Relaxed crystal structures

AlWO4 (C2/m), relaxed in r2SCAN+rVV10:
{"group": "C2/m", "cell": {"a": 9.091, "b": 5.712, "c": 4.55, "beta": 92.27}, "sites": [["W", "4g", 0, 0.2721, 0], ["Al", "4i", 0.2394, 0, 0.5111], ["O", "8j", 0.1504, 0.2538, 0.3021], ["O", "4i", 0.3848, 0, 0.223], ["O", "4i", 0.0979, 0, 0.7998]]}

WOF2 (Ima2), relaxed in r2SCAN+rVV10:
{"group": "Ima2", "cell": {"a": 5.621, "b": 5.227, "c": 7.629}, "sites": [["W", "4b", 0.25, 0.2236, 0], ["O", "4a", 0, 0, 0.0363], ["F", "4a", 0, 0, 0.4326], ["F", "4b", 0.25, 0.1098, 0.7404]]}

LiWOF2 (P1), relaxed in r2SCAN+rVV10:
{"group": "P1", "cell": {"a": 5.01, "b": 5.099, "c": 5.22, "alpha": 67.92, "beta": 61.89, "gamma": 71.84}, "sites": [["Li", "1a", 0, 0, 0], ["Li", "1a", 0.3366, 0.8096, 0.4153], ["W", "1a", 0.0269, 0.4376, 0.2814], ["W", "1a", 0.6712, 0.1116, 0.5629], ["O", "1a", 0.3822, 0.2214, 0.397], ["O", "1a", 0.9352, 0.7888, 0.4256], ["F", "1a", 0.2607, 0.6932, 0.8421], ["F", "1a", 0.2844, 0.1807, 0.9651], ["F", "1a", 0.7076, 0.7377, 0.1018], ["F", "1a", 0.8226, 0.2678, 0.7731]]}

KWOF2 (I212121), relaxed in r2SCAN+rVV10:
{"group": "I2_12_12_1", "cell": {"a": 5.672, "b": 5.979, "c": 8.288}, "sites": [["K", "4b", 0.25, 0.0052, 0], ["W", "4a", 0.779, 0, 0.25], ["O", "4c", 0, 0.25, 0.2376], ["F", "4b", 0.25, 0.5579, 0], ["F", "4c", 0, 0.25, 0.7676]]}

RbW2OF5 (F222), relaxed in r2SCAN+rVV10:
{"group": "F222", "cell": {"a": 9.49, "b": 9.564, "c": 11.435}, "sites": [["Rb", "4a", 0, 0, 0], ["Rb", "4c", 0.25, 0.25, 0.25], ["W", "16k", 0.1039, 0.0955, 0.6398], ["O", "8i", 0.25, 0.5499, 0.25], ["F", "8e", 0.2965, 0, 0], ["F", "8f", 0, 0.3017, 0], ["F", "8g", 0, 0, 0.224], ["F", "8h", 0.25, 0.25, 0.5688], ["F", "8j", 0.5325, 0.25, 0.25]]}

NaWOF2 (Pna21), relaxed in r2SCAN+rVV10:
{"group": "Pna2_1", "cell": {"a": 5.853, "b": 5.45, "c": 7.665}, "sites": [["W", "4a", 0.0111, 0.5248, 0], ["Na", "4a", 0.0371, 0.974, 0.2463], ["O", "4a", 0.2908, 0.711, 0.0388], ["F", "4a", 0.7197, 0.292, 0.9333], ["F", "4a", 0.4047, 0.1347, 0.2382]]}

WOF3 (Immm), relaxed in r2SCAN+rVV10:
{"group": "Immm", "cell": {"a": 3.759, "b": 3.997, "c": 8.09}, "sites": [["W", "2a", 0, 0, 0], ["O", "2b", 0, 0.5, 0.5], ["F", "2d", 0.5, 0, 0.5], ["F", "4i", 0, 0, 0.2315]]}
